Computed properties of Fr2TlAlF6 (Fm-3m)

The starting structure is a guess, made by putting other elements into another crystal's structure, with its cell estimated from like compounds, by learned potentials and a fit to DFT's volumes.

The geometry is from HSE06 (480 eV cutoff) under symmetry constraints. Values from r2SCAN, the machine-learned potential PET-MAD-S 1.6 and r2SCAN+D3(BJ) follow a separate relaxation.

Computing times, on virtual CPUs of a shared Intel Xeon server
Method | k-points | One run
HSE06 | 5×5×5 | 56 s on 4 CPUs
r2SCAN | 5×5×5 | 33 s on 1 CPU
r2SCAN+D3(BJ) | 5×5×5 | 20 s on 1 CPU
HISS | 3×3×3 | 79 s on 1 CPU
PET-MAD-S 1.6 | n/a | under 1 s on 1 CPU
One run is the wall time to compute the 10-atom cell from scratch, at fixed geometry with those k-points, plus any analysis of its bands, orbitals and charges, which differs between methods. Semilocal runs correct the energies, forces and stresses of HISS for a coarse k-mesh, and a single run's time leaves them out.

Spin-orbit coupling is left out of the properties listed below, though the crystal holds Tl.

The crystal is cubic (Fm-3m). Its primitive cell in POSCAR format:
Fr2TlAlF6
1.0
0 4.6122 4.6122
4.6122 0 4.6122
4.6122 4.6122 0
F Al Tl Fr
6 1 1 2
Direct
0.6983 0.3017 0.3017
0.3017 0.6983 0.6983
0.3017 0.6983 0.3017
0.6983 0.3017 0.6983
0.3017 0.3017 0.6983
0.6983 0.6983 0.3017
0.5 0.5 0.5
0 0 0
0.25 0.25 0.25
0.75 0.75 0.75

Al has 6 F at 1.83 Å; Tl has 6 F at 2.78 Å.

At 0 K, PBEsol in a DFT program finds no imaginary vibration at the zone centre.

Property | HSE06 | r2SCAN | PET-MAD-S 1.6 | r2SCAN+D3(BJ)
Band gap (eV) | 6.78 | 6.06 | n/a | 6.04
Formation energy (eV/atom) | −3.016 | −3.177 | −3.204 | −3.201
Volume per atom (Å³) | 19.62 | 19.06 | 19.39 | 18.80
Bulk modulus (GPa) | n/a | n/a | 39 | n/a
Harmonic-mean electron mass (m_e) | n/a | 1.077 | n/a | 1.058
Harmonic-mean hole mass (m_e) | n/a | n/a | n/a | 3.77

In HSE06 the gap is indirect.